Relaxed structures: Hf4RhIn

Biaxial strain was applied to Hf4RhIn in the (001) plane. Positive strain is tensile. Indices refer to the conventional cell of the ordered crystal (P4/mmm). The atoms and the rest of the lattice relaxed, so that the only stress is the imposed one.

Hf4RhIn (P4/mmm), relaxed in HSE06:
{"group": "P4/mmm", "cell": {"a": 3.263, "c": 11.547}, "sites": [["Hf", "2g", 0, 0, 0.3202], ["Hf", "2h", 0.5, 0.5, 0.1431], ["In", "1d", 0.5, 0.5, 0.5], ["Rh", "1a", 0, 0, 0]]}

Hf4RhIn (P4/mmm), -2.4% biaxial strain in the (001) plane, relaxed in r2SCAN:
{"group": "P4/mmm", "cell": {"a": 3.174, "c": 12.062}, "sites": [["Hf", "2g", 0, 0, 0.3154], ["Hf", "2h", 0.5, 0.5, 0.1401], ["In", "1d", 0.5, 0.5, 0.5], ["Rh", "1a", 0, 0, 0]]}

Hf4RhIn (P4/mmm), -2.4% biaxial strain in the (001) plane, relaxed in PBEsol:
{"group": "P4/mmm", "cell": {"a": 3.149, "c": 11.947}, "sites": [["Hf", "2g", 0, 0, 0.3157], ["Hf", "2h", 0.5, 0.5, 0.1403], ["In", "1d", 0.5, 0.5, 0.5], ["Rh", "1a", 0, 0, 0]]}

Hf4RhIn (P4/mmm), -2.4% biaxial strain in the (001) plane, relaxed in HSE06:
{"group": "P4/mmm", "cell": {"a": 3.185, "c": 12.265}, "sites": [["Hf", "2g", 0, 0, 0.3105], ["Hf", "2h", 0.5, 0.5, 0.138], ["In", "1d", 0.5, 0.5, 0.5], ["Rh", "1a", 0, 0, 0]]}

Hf4RhIn (P4/mmm), -1.2% biaxial strain in the (001) plane, relaxed in r2SCAN:
{"group": "P4/mmm", "cell": {"a": 3.213, "c": 11.794}, "sites": [["Hf", "2g", 0, 0, 0.3171], ["Hf", "2h", 0.5, 0.5, 0.1412], ["In", "1d", 0.5, 0.5, 0.5], ["Rh", "1a", 0, 0, 0]]}

Hf4RhIn (P4/mmm), -1.2% biaxial strain in the (001) plane, relaxed in PBEsol:
{"group": "P4/mmm", "cell": {"a": 3.188, "c": 11.676}, "sites": [["Hf", "2g", 0, 0, 0.3175], ["Hf", "2h", 0.5, 0.5, 0.1414], ["In", "1d", 0.5, 0.5, 0.5], ["Rh", "1a", 0, 0, 0]]}

Hf4RhIn (P4/mmm), -1.2% biaxial strain in the (001) plane, relaxed in HSE06:
{"group": "P4/mmm", "cell": {"a": 3.224, "c": 11.837}, "sites": [["Hf", "2g", 0, 0, 0.3178], ["Hf", "2h", 0.5, 0.5, 0.1417], ["In", "1d", 0.5, 0.5, 0.5], ["Rh", "1a", 0, 0, 0]]}

Hf4RhIn (P4/mmm), +1.2% biaxial strain in the (001) plane, relaxed in r2SCAN:
{"group": "P4/mmm", "cell": {"a": 3.291, "c": 11.351}, "sites": [["Hf", "2g", 0, 0, 0.3196], ["Hf", "2h", 0.5, 0.5, 0.1431], ["In", "1d", 0.5, 0.5, 0.5], ["Rh", "1a", 0, 0, 0]]}

Hf4RhIn (P4/mmm), +1.2% biaxial strain in the (001) plane, relaxed in PBEsol:
{"group": "P4/mmm", "cell": {"a": 3.266, "c": 11.243}, "sites": [["Hf", "2g", 0, 0, 0.3197], ["Hf", "2h", 0.5, 0.5, 0.1432], ["In", "1d", 0.5, 0.5, 0.5], ["Rh", "1a", 0, 0, 0]]}

Hf4RhIn (P4/mmm), +1.2% biaxial strain in the (001) plane, relaxed in HSE06:
{"group": "P4/mmm", "cell": {"a": 3.302, "c": 11.323}, "sites": [["Hf", "2g", 0, 0, 0.3214], ["Hf", "2h", 0.5, 0.5, 0.1439], ["In", "1d", 0.5, 0.5, 0.5], ["Rh", "1a", 0, 0, 0]]}

Hf4RhIn (P4/mmm), +2.4% biaxial strain in the (001) plane, relaxed in r2SCAN:
{"group": "P4/mmm", "cell": {"a": 3.33, "c": 11.11}, "sites": [["Hf", "2g", 0, 0, 0.3217], ["Hf", "2h", 0.5, 0.5, 0.1447], ["In", "1d", 0.5, 0.5, 0.5], ["Rh", "1a", 0, 0, 0]]}

Hf4RhIn (P4/mmm), +2.4% biaxial strain in the (001) plane, relaxed in PBEsol:
{"group": "P4/mmm", "cell": {"a": 3.304, "c": 11.002}, "sites": [["Hf", "2g", 0, 0, 0.3218], ["Hf", "2h", 0.5, 0.5, 0.1447], ["In", "1d", 0.5, 0.5, 0.5], ["Rh", "1a", 0, 0, 0]]}

Hf4RhIn (P4/mmm), +2.4% biaxial strain in the (001) plane, relaxed in HSE06:
{"group": "P4/mmm", "cell": {"a": 3.341, "c": 11.143}, "sites": [["Hf", "2g", 0, 0, 0.3224], ["Hf", "2h", 0.5, 0.5, 0.1447], ["In", "1d", 0.5, 0.5, 0.5], ["Rh", "1a", 0, 0, 0]]}

Hf4RhIn (P4/mmm), +2.4% biaxial strain in the (001) plane, other dimensions held, relaxed in r2SCAN:
{"group": "P4/mmm", "cell": {"a": 3.33, "c": 11.565}, "sites": [["Hf", "2g", 0, 0, 0.3174], ["Hf", "2h", 0.5, 0.5, 0.1416], ["In", "1d", 0.5, 0.5, 0.5], ["Rh", "1a", 0, 0, 0]]}

Hf4RhIn (P4/mmm), +2.4% biaxial strain in the (001) plane, other dimensions held, relaxed in PBEsol:
{"group": "P4/mmm", "cell": {"a": 3.304, "c": 11.468}, "sites": [["Hf", "2g", 0, 0, 0.3173], ["Hf", "2h", 0.5, 0.5, 0.1414], ["In", "1d", 0.5, 0.5, 0.5], ["Rh", "1a", 0, 0, 0]]}

Hf4RhIn (P4/mmm), +2.4% biaxial strain in the (001) plane, other dimensions held, relaxed in HSE06:
{"group": "P4/mmm", "cell": {"a": 3.341, "c": 11.542}, "sites": [["Hf", "2g", 0, 0, 0.3195], ["Hf", "2h", 0.5, 0.5, 0.1425], ["In", "1d", 0.5, 0.5, 0.5], ["Rh", "1a", 0, 0, 0]]}
